Relaxed structures from a DFT study of F at the asymmetric 52.2° grain boundary (3 -4 0)/(2 -11 10) (Σ75) in CsCl-type RuAl

They can include metastable forms and reference structures, such as a clean host or a free molecule. Learned potentials proposed many of the starting structures, and made any amorphous part.

A form of the boundary (Al153F8Ru153), relaxed in r2SCAN:
314
Lattice="8.9491 0 -0.0026 -2.983 14.9152 -0.0071 -0.976 -7.9072 31.8743" pbc="T T T"
Ru 4.466 7.435 -0.003
Ru -1.492 7.458 0
Ru 1.491 7.463 -0.001
Al -0.009 5.367 0.335
Al 2.977 5.367 0.329
Al 5.979 5.365 0.336
Ru 4.465 3.268 0.627
Ru 7.463 3.264 0.625
Ru 1.494 3.266 0.652
Al -0.005 1.197 0.947
Al 2.991 1.197 0.944
Al 5.964 1.197 0.943
Ru -1.487 14.039 1.187
Ru 1.487 14.036 1.189
Ru 4.474 14.048 1.192
Al 5.957 11.945 1.437
Al 0.003 11.942 1.452
Al 2.991 11.946 1.451
Ru -1.492 9.849 1.725
Ru 1.491 9.847 1.729
Ru 4.478 9.843 1.721
Al 0.002 7.75 2.08
Al 2.978 7.75 2.081
Al 5.969 7.744 2.072
Ru 1.475 5.644 2.394
Ru 4.475 5.655 2.374
Ru 7.47 5.659 2.425
Al -0.03 3.574 2.743
Al 5.967 3.588 2.675
Al 3.001 3.574 2.753
Ru 1.498 1.512 3.06
Ru 4.491 1.517 3.093
Ru 7.434 1.521 3.083
Al 2.986 -0.556 3.331
Al 5.954 -0.567 3.312
Al 0.011 -0.546 3.32
Ru -1.498 12.278 3.512
Ru 1.487 12.263 3.525
Ru 4.489 12.272 3.511
Al 2.993 10.126 3.745
Al 5.966 10.137 3.742
Al -0.012 10.138 3.752
Ru -1.497 8.018 4.188
Ru 1.485 8.032 4.174
Ru 4.484 8.05 4.15
Al 2.978 5.947 4.37
Al 5.963 5.986 4.441
Al 0.016 5.943 4.512
Ru 1.445 3.865 4.843
Ru 4.569 3.896 4.828
Ru 7.387 3.808 4.86
Al 0.015 1.766 5.229
Al 2.99 1.776 5.203
Ru 7.451 -0.242 5.418
Al 5.917 1.818 5.401
Ru 1.508 -0.263 5.514
Ru 4.463 -0.278 5.494
Al 3.012 12.573 5.538
Al -2.964 12.585 5.586
Al -0.043 12.562 5.57
Ru -1.519 10.42 5.808
Ru 1.505 10.45 5.767
Ru 4.487 10.454 5.795
Al 0.024 8.383 6.127
Al 3.028 8.377 6.224
Al 5.921 8.355 6.19
Ru 4.333 6.125 6.5
Ru 1.849 6.217 6.617
Al 2.984 3.911 6.723
Al -0.046 3.908 6.85
F 6.379 5.471 7.268
Al -0.004 0.032 7.53
Al 5.985 0.026 7.526
Ru 1.523 2.103 7.586
Ru 7.421 2.063 7.612
Al 0.027 10.818 7.623
Al 2.995 -0.014 7.683
Al 2.991 10.765 7.677
Al 5.947 10.794 7.727
Ru 1.536 12.821 7.675
Ru 4.437 12.877 7.666
F -0.497 7.877 7.798
Ru -1.488 12.792 7.841
Ru 4.454 2.107 7.863
F -0.224 5.379 7.855
F 6.084 7.954 8.016
Al 5.905 4.142 8.329
Ru 3.477 4.97 8.77
Ru 2.627 7.807 8.876
Al 1.136 5.709 9.016
Al 4.976 7.021 9.101
Al 0.193 8.385 9.372
Ru 1.444 10.54 9.609
Al 4.045 9.741 9.735
Ru 5.943 -2.254 9.775
Ru 7.518 -0.203 9.786
Ru 5.428 11.868 9.836
Ru 3.356 -1.757 9.929
Ru 4.952 0.185 9.929
Al 0.025 1.947 9.872
Al -1.124 11.056 9.883
Al 0.981 -0.979 10.046
Ru 2.527 1.1 10.012
Ru 6.505 2.48 10.158
Al 4.061 3.105 10.391
Ru 1.58 3.818 10.531
Al -0.945 4.578 10.764
Ru 5.538 5.245 10.763
Al 3.018 6.035 11.016
Ru 0.51 6.678 11.121
Al -1.969 7.308 11.235
Ru 4.525 8.035 11.354
Al 2.052 8.762 11.428
Ru -0.491 9.38 11.541
Al 5.974 10.125 11.672
Ru 3.462 10.963 11.761
Al 0.948 11.546 11.868
Ru 1.458 -2.648 11.958
Al 7.957 -1.875 12.009
Ru 5.45 -1.248 12.032
Ru 0.475 0.227 12.119
Al 2.938 -0.531 12.153
Al 6.949 0.859 12.223
Ru 4.502 1.467 12.277
Al 2.032 2.202 12.469
Ru -0.476 2.867 12.53
Al 5.999 3.561 12.663
Ru 3.52 4.244 12.788
Al 1.039 4.92 12.916
Ru -1.455 5.634 13.057
Al 5.013 6.305 13.165
Ru 2.506 7.045 13.29
Al 0.018 7.735 13.432
Ru -2.477 8.43 13.487
Al 3.992 9.15 13.62
Ru 1.514 9.848 13.69
Al -0.988 10.537 13.792
Ru 5.466 11.276 13.882
Al 5.96 -2.964 14.017
Ru 3.484 -2.227 14.049
Al 0.965 -1.49 14.147
Ru 7.421 -0.826 14.201
Al 4.945 -0.12 14.341
Ru 2.475 0.561 14.403
Al -0.008 1.237 14.508
Ru 6.458 1.923 14.586
Al 3.984 2.609 14.695
Ru 1.501 3.29 14.819
Al -0.977 3.965 14.915
Ru 5.489 4.655 15.038
Al 3.011 5.348 15.124
Ru 0.522 6.031 15.253
Al -1.964 6.732 15.361
Ru 4.499 7.429 15.461
Al 2.015 8.131 15.562
Ru -0.48 8.835 15.658
Al -2.967 9.529 15.747
Ru 3.49 10.241 15.87
Al 0.999 10.953 15.928
Ru 1.49 -3.25 15.999
Al 7.948 -2.538 16.123
Ru 5.46 -1.844 16.212
Al 2.966 -1.14 16.308
Ru 0.482 -0.438 16.408
Al 6.944 0.258 16.509
Ru 4.458 0.96 16.617
Al 1.97 1.643 16.746
Ru -0.508 2.336 16.832
Al 5.958 3.026 16.954
Ru 3.48 3.701 17.051
Al 0.996 4.382 17.175
Ru -1.477 5.067 17.284
Al 4.989 5.754 17.362
Ru 2.505 6.43 17.467
Al 0.036 7.111 17.528
Ru -2.44 7.817 17.668
Al 4.016 8.481 17.723
Ru 1.497 9.217 17.821
Al -0.979 9.955 17.853
Ru -0.485 -4.285 17.988
Al 5.969 -3.546 18.078
Ru 3.467 -2.857 18.179
Al 0.988 -2.16 18.25
Ru 7.458 -1.44 18.383
Al 4.963 -0.744 18.438
Ru 2.475 -0.054 18.58
Al -0.032 0.686 18.705
Ru 6.435 1.356 18.813
Al 3.942 2.071 18.954
Ru 1.461 2.747 19.081
Al -1.018 3.43 19.207
Ru 5.457 4.124 19.34
Al 2.949 4.788 19.4
Ru 0.479 5.524 19.593
Al -1.968 6.132 19.646
Al 2.043 7.522 19.717
Ru 4.505 6.764 19.751
Ru -0.469 8.238 19.838
Al -2.976 8.866 19.861
Ru 3.523 9.639 19.912
Al 4.033 -4.555 20.001
Ru 1.519 -3.972 20.109
Al -0.994 -3.134 20.197
Ru 5.471 -2.389 20.328
Al 2.929 -1.771 20.442
Ru 0.456 -1.044 20.516
Al 6.95 -0.317 20.635
Ru 4.471 0.313 20.749
Al 1.963 0.956 20.854
Ru -0.557 1.746 21.107
Al 5.926 2.413 21.106
Ru 3.401 3.173 21.338
Al 0.92 3.886 21.479
Ru -1.524 4.511 21.712
Al 3.999 7.97 21.824
Ru 2.454 5.891 21.858
Ru 0.029 6.806 21.941
Ru 1.624 8.748 21.94
Ru -0.447 -4.877 22.034
Al 6.105 -4.065 21.987
Al 4.956 5.044 21.998
Al 0.935 -2.75 22.135
Ru -2.537 7.194 22.084
Ru -0.962 9.245 22.095
Ru 3.537 -3.549 22.261
Al 4.788 -1.394 22.498
Al 0.004 -0.03 22.769
Al 3.845 1.282 22.854
Ru 2.354 -0.816 22.994
Ru 1.504 2.021 23.1
Al -0.924 2.849 23.541
F -1.103 -0.963 23.853
Ru 6.469 -5.801 24.029
F 5.205 1.612 24.014
Ru 0.526 4.884 24.007
Al -0.966 -3.803 24.143
F 5.478 -0.886 24.072
Ru 0.544 -5.886 24.204
Ru 3.445 -5.83 24.195
Al 1.99 -3.774 24.193
Al 4.953 -3.827 24.247
Al 1.985 7.005 24.187
Ru -2.44 4.928 24.258
Ru 3.458 4.888 24.284
Al -1.004 6.965 24.344
Al 4.985 6.959 24.34
F -1.398 1.52 24.602
Al 5.027 3.083 25.019
Al 1.997 3.08 25.147
Ru 3.131 0.774 25.253
Ru 0.648 0.866 25.369
Al 1.953 -1.386 25.646
Al -0.94 -1.364 25.68
Al 4.957 -1.392 25.743
Ru 0.493 -3.463 26.075
Ru 3.476 -3.459 26.103
Ru 6.5 -3.43 26.062
Al 1.968 -5.582 26.332
Al 5.023 -5.571 26.299
Al 7.944 -5.594 26.284
Ru 0.518 7.269 26.376
Ru 3.472 7.254 26.356
Al -0.937 5.173 26.469
Ru -2.47 7.233 26.452
Al 4.966 5.225 26.641
Al 1.991 5.215 26.667
Ru 0.412 3.095 27.042
Ru 3.536 3.126 27.026
Ru -2.406 3.183 27.009
Al -0.983 1.005 27.429
Al 4.965 1.048 27.358
Al 2.003 1.044 27.5
Ru 0.497 -1.059 27.719
Ru 3.496 -1.041 27.696
Ru 6.478 -1.027 27.681
Al -0.985 -3.146 28.128
Al 1.988 -3.135 28.125
Al 4.993 -3.147 28.117
Ru 3.494 -5.272 28.345
Ru 0.492 -5.281 28.358
Ru 6.479 -5.287 28.358
Al 1.994 7.547 28.539
Al 4.97 7.537 28.55
Al -0.973 7.558 28.558
Ru -2.453 5.47 28.787
Ru 0.489 5.474 28.777
Ru 3.482 5.479 28.81
Al 1.979 3.417 29.117
Al 5.011 3.417 29.127
Al -0.986 3.403 29.195
Ru -2.489 1.332 29.445
Ru 0.506 1.336 29.496
Ru 3.506 1.347 29.476
Al -0.988 -0.753 29.797
Al 2.003 -0.759 29.789
Al 4.979 -0.759 29.79
Ru 0.503 -2.852 30.149
Ru 3.49 -2.856 30.14
Ru 6.473 -2.858 30.144
Al -0.976 -4.954 30.433
Al 1.99 -4.955 30.419
Al 4.978 -4.951 30.418
Ru 0.507 -7.057 30.678
Ru 3.494 -7.045 30.681
Ru 6.468 -7.048 30.683
Al -0.983 5.794 30.927
Al 1.99 5.794 30.926
Al 4.986 5.794 30.923
Ru -2.482 3.727 31.245
Ru 0.516 3.723 31.243
Ru 3.487 3.725 31.218
Al -0.998 1.626 31.534
Al 2.004 1.624 31.541
Al 4.99 1.623 31.535

A form of the boundary (Al153F8Ru153), relaxed in r2SCAN:
314
Lattice="8.9491 0 0.0072 -2.983 14.9152 0.0058 -1.0001 -7.804 31.8961" pbc="T T T"
Ru -1.492 7.458 0
Ru 4.503 7.471 0.008
Al 2.977 5.37 0.35
Al -0.005 5.368 0.36
Al 5.974 5.367 0.356
Ru 4.461 3.269 0.634
Ru 7.463 3.264 0.633
Ru 1.493 3.267 0.658
Al 5.959 1.201 0.95
Al -0.003 1.202 0.957
Al 2.989 1.2 0.95
Ru -1.49 14.038 1.183
Ru 1.491 14.037 1.188
Ru 4.474 14.052 1.189
Al -0.002 11.944 1.442
Al 2.99 11.941 1.439
Al 5.963 11.948 1.434
Ru -1.489 9.849 1.703
Ru 1.484 9.837 1.715
Ru 4.487 9.837 1.702
Al -0.013 7.745 2.076
Al 2.979 7.749 2.07
Al 5.987 7.74 2.071
Ru 1.478 5.659 2.425
Ru 4.476 5.664 2.403
Ru 7.467 5.652 2.436
Al 5.961 3.585 2.677
Al -0.025 3.577 2.752
Al 2.998 3.582 2.767
Ru 1.501 1.517 3.072
Ru 4.48 1.517 3.104
Ru 7.434 1.52 3.088
Al 2.98 -0.557 3.33
Al 5.948 -0.557 3.312
Al 0.016 -0.546 3.319
Ru -1.494 12.273 3.523
Ru 1.475 12.26 3.518
Ru 4.493 12.27 3.509
Al -0.021 10.129 3.729
Al 2.994 10.147 3.688
Al 5.988 10.127 3.709
Ru -1.488 8.023 4.215
Ru 1.523 8.041 4.188
Ru 4.453 8.065 4.154
Al 2.988 5.93 4.42
Al 0.003 5.946 4.523
Al 5.971 6 4.451
Ru 4.581 3.898 4.842
Ru 7.374 3.807 4.862
Ru 1.436 3.866 4.869
Al -0.002 1.769 5.235
Al 2.995 1.793 5.229
Ru 7.45 -0.251 5.424
Al 5.917 1.796 5.399
Ru 4.453 -0.278 5.511
Ru 1.503 -0.245 5.506
Al 3 12.583 5.494
Al -2.962 12.609 5.591
Al -0.041 12.584 5.595
Ru 1.54 10.457 5.739
Ru 4.504 10.459 5.728
Ru -1.52 10.415 5.81
Al 5.883 8.341 6.206
Al 0.062 8.381 6.164
Ru 2.991 8.438 6.304
Ru 4.366 6.173 6.524
Ru 1.795 6.251 6.623
Al 2.984 3.941 6.742
Al -0.082 3.875 6.876
F 6.38 5.493 7.293
Al -0.023 0.021 7.536
Al 5.969 -0.024 7.53
Ru 7.382 2.045 7.631
Ru 1.524 2.091 7.582
Al 0.033 10.789 7.623
Ru 4.365 12.791 7.62
Al 2.978 -0.031 7.684
Al 5.919 10.78 7.731
Ru 1.566 12.71 7.666
F -0.192 5.391 7.834
F -0.504 7.906 7.838
Ru 3.018 10.518 7.75
Ru -1.522 12.778 7.8
Ru 4.445 2.104 7.865
F 6.085 8.018 8.055
Al 5.883 4.154 8.334
Ru 3.481 5.073 8.748
Ru 2.646 7.899 8.838
Al 1.129 5.747 9.041
Al 4.99 7.073 9.14
Al 0.182 8.416 9.411
Ru 1.433 10.526 9.633
Al 5.972 -2.305 9.843
Ru 3.443 -1.589 9.845
Ru 7.456 -0.197 9.766
Al 4.144 9.768 9.766
Ru 5.462 11.895 9.832
Al 0.005 1.911 9.877
Al -1.055 11.233 9.891
Al 0.991 -0.926 10.033
Ru 2.502 1.178 10.004
Al 4.959 0.522 10.093
Ru 6.513 2.587 10.196
Al 4.033 3.203 10.415
Ru 1.541 3.866 10.56
Al -0.953 4.644 10.792
Ru 5.533 5.302 10.793
Al 3.012 6.069 11.041
Ru 0.517 6.735 11.14
Al -1.959 7.38 11.265
Ru 4.532 8.073 11.384
Al 2.061 8.809 11.459
Ru -0.474 9.473 11.565
Al -2.934 10.183 11.68
Ru 3.495 10.956 11.786
Al 0.974 11.661 11.866
Ru 1.47 -2.562 11.983
Al 7.936 -1.809 11.987
Ru 5.446 -1.168 12.012
Al 2.962 -0.45 12.15
Ru 0.479 0.278 12.146
Al 6.945 0.902 12.219
Ru 4.49 1.602 12.375
Al 2.028 2.263 12.492
Ru -0.474 2.923 12.55
Al 6.008 3.644 12.7
Ru 3.51 4.329 12.818
Al 1.031 4.989 12.946
Ru -1.448 5.708 13.085
Al 5.021 6.366 13.192
Ru 2.508 7.114 13.317
Al 0.019 7.811 13.446
Ru -2.475 8.499 13.517
Al 3.995 9.223 13.631
Ru 1.511 9.921 13.714
Al -0.986 10.605 13.811
Ru 5.475 11.35 13.892
Al 5.951 -2.859 13.984
Ru 3.468 -2.168 14.073
Al 0.971 -1.427 14.165
Ru 7.446 -0.761 14.228
Al 4.962 -0.075 14.309
Ru 2.484 0.618 14.421
Al 0.002 1.302 14.519
Ru 6.473 1.984 14.603
Al 3.988 2.677 14.718
Ru 1.505 3.359 14.837
Al -0.974 4.036 14.934
Ru 5.489 4.724 15.063
Al 3.007 5.419 15.151
Ru 0.52 6.111 15.284
Al -1.964 6.803 15.384
Ru 4.497 7.497 15.475
Al 2.015 8.205 15.577
Ru -0.48 8.903 15.688
Al -2.968 9.604 15.765
Ru 3.495 10.322 15.867
Al 3.987 -3.893 15.951
Ru 1.496 -3.193 16.034
Al 7.96 -2.475 16.136
Ru 5.471 -1.774 16.213
Al 2.977 -1.077 16.324
Ru 0.495 -0.369 16.426
Al 6.956 0.326 16.517
Ru 4.471 1.017 16.617
Al 1.985 1.709 16.751
Ru -0.498 2.405 16.839
Al 5.965 3.093 16.967
Ru 3.486 3.77 17.065
Al 1.003 4.452 17.183
Ru -1.481 5.144 17.298
Al 4.99 5.827 17.382
Ru 2.508 6.51 17.48
Al 0.03 7.204 17.592
Ru -2.455 7.89 17.673
Al 4.021 8.555 17.737
Ru 1.523 9.297 17.828
Al -0.959 9.987 17.917
Ru -0.483 -4.221 18.009
Al 5.977 -3.477 18.091
Ru 3.481 -2.793 18.188
Al 0.996 -2.094 18.27
Ru 7.466 -1.37 18.384
Al 4.973 -0.682 18.455
Ru 2.483 0.014 18.584
Al -0.03 0.763 18.709
Ru 6.44 1.421 18.816
Al 3.96 2.14 18.955
Ru 1.482 2.8 19.083
Al -1.017 3.485 19.201
Ru 5.465 4.206 19.352
Al 2.964 4.866 19.409
Ru 0.501 5.527 19.526
Al -1.953 6.227 19.682
Ru 4.513 6.851 19.755
Al 2.03 7.579 19.751
Ru -0.455 8.297 19.889
Al -2.945 8.938 19.914
Ru 3.522 9.69 19.918
Al 4.018 -4.532 20.035
Ru 1.497 -3.827 20.115
Al 7.925 -3.055 20.221
Ru 5.466 -2.344 20.336
Al 2.931 -1.68 20.442
Ru 0.46 -0.945 20.517
Al 6.951 -0.251 20.636
Ru 4.475 0.394 20.761
Al 1.979 1.06 20.86
Ru -0.541 1.827 21.108
Al 5.945 2.485 21.109
Ru 3.45 3.263 21.342
Al 0.958 3.926 21.486
Ru -1.521 4.542 21.706
Al 0.033 6.607 21.809
Ru 2.49 5.95 21.897
Al 4.001 8.055 21.868
Al 6.047 -4.104 22.011
Al 4.987 5.217 22.024
Ru -0.47 -4.767 22.069
Al 0.848 -2.639 22.135
Ru -2.464 7.326 22.135
Ru 1.548 8.718 22.057
Al -0.981 9.434 22.058
Ru 3.558 -3.397 22.268
Al 4.81 -1.287 22.49
Al 0.002 0.056 22.761
Al 3.862 1.382 22.86
Ru 2.346 -0.77 23.063
Ru 1.51 2.056 23.153
Al -0.891 2.975 23.567
F -1.093 -0.889 23.846
Ru 0.547 5.025 24.037
Ru 6.514 -5.649 24.101
F 5.496 -0.778 24.063
F 5.184 1.738 24.067
Ru 3.426 -5.581 24.235
Al -0.928 -3.651 24.17
Ru 1.974 -3.389 24.151
Al 2.014 7.16 24.217
Ru 0.626 -5.662 24.281
Al 4.959 -3.66 24.278
Ru 3.467 5.038 24.319
Ru -2.39 5.083 24.27
Al 5.015 7.108 24.365
Al -0.978 7.153 24.372
F -1.389 1.636 24.609
Al 5.074 3.254 25.026
Al 2.008 3.188 25.16
Ru 3.196 0.878 25.278
Ru 0.625 0.956 25.377
Ru 2 -1.309 25.597
Al 4.93 -1.252 25.738
Al -0.891 -1.212 25.696
Ru 6.512 -3.287 26.092
Ru 0.488 -3.33 26.173
Ru 3.452 -3.329 26.163
Al -0.996 -5.48 26.303
Al 5.033 -5.456 26.306
Al 1.992 -5.454 26.407
Ru 0.539 7.407 26.39
Ru 3.488 7.374 26.395
Al -0.925 5.333 26.502
Ru -2.459 7.38 26.477
Al 1.997 5.336 26.672
Al 4.994 5.36 26.666
Ru -2.382 3.321 27.039
Ru 3.555 3.262 27.032
Ru 0.41 3.23 27.06
Al 4.989 1.183 27.378
Al -0.98 1.129 27.45
Al 2.004 1.199 27.482
Ru 0.539 -0.936 27.748
Ru 3.469 -0.912 27.713
Ru 6.48 -0.894 27.687
Al -0.997 -2.999 28.193
Al 1.998 -3.018 28.213
Al 5.012 -3 28.172
Ru 0.499 -5.141 28.393
Ru 3.517 -5.131 28.384
Ru 6.486 -5.144 28.378
Al -0.956 7.686 28.589
Al 2.012 7.686 28.571
Al 4.976 7.675 28.583
Ru -2.442 5.609 28.814
Ru 0.511 5.612 28.798
Ru 3.491 5.611 28.829
Al 1.993 3.547 29.134
Al 5.016 3.552 29.149
Al -0.969 3.544 29.225
Ru -2.476 1.477 29.465
Ru 0.516 1.465 29.498
Ru 3.513 1.47 29.476
Al -0.995 -0.611 29.83
Al 2.013 -0.62 29.831
Al 5.004 -0.617 29.825
Ru 0.505 -2.708 30.199
Ru 3.508 -2.708 30.186
Ru 6.481 -2.72 30.198
Al -0.972 -4.819 30.467
Al 2.001 -4.812 30.462
Al 4.993 -4.815 30.46
Ru 0.518 -6.924 30.712
Ru 3.5 -6.908 30.713
Ru 6.482 -6.909 30.718
Al 4.994 5.927 30.944
Al -0.967 5.928 30.952
Al 2.002 5.929 30.951
Ru 3.499 3.861 31.243
Ru -2.472 3.864 31.268
Ru 0.531 3.859 31.267
Al -0.982 1.762 31.545
Al 4.997 1.761 31.541
Al 2.015 1.759 31.551
Ru 0.488 -0.342 31.893
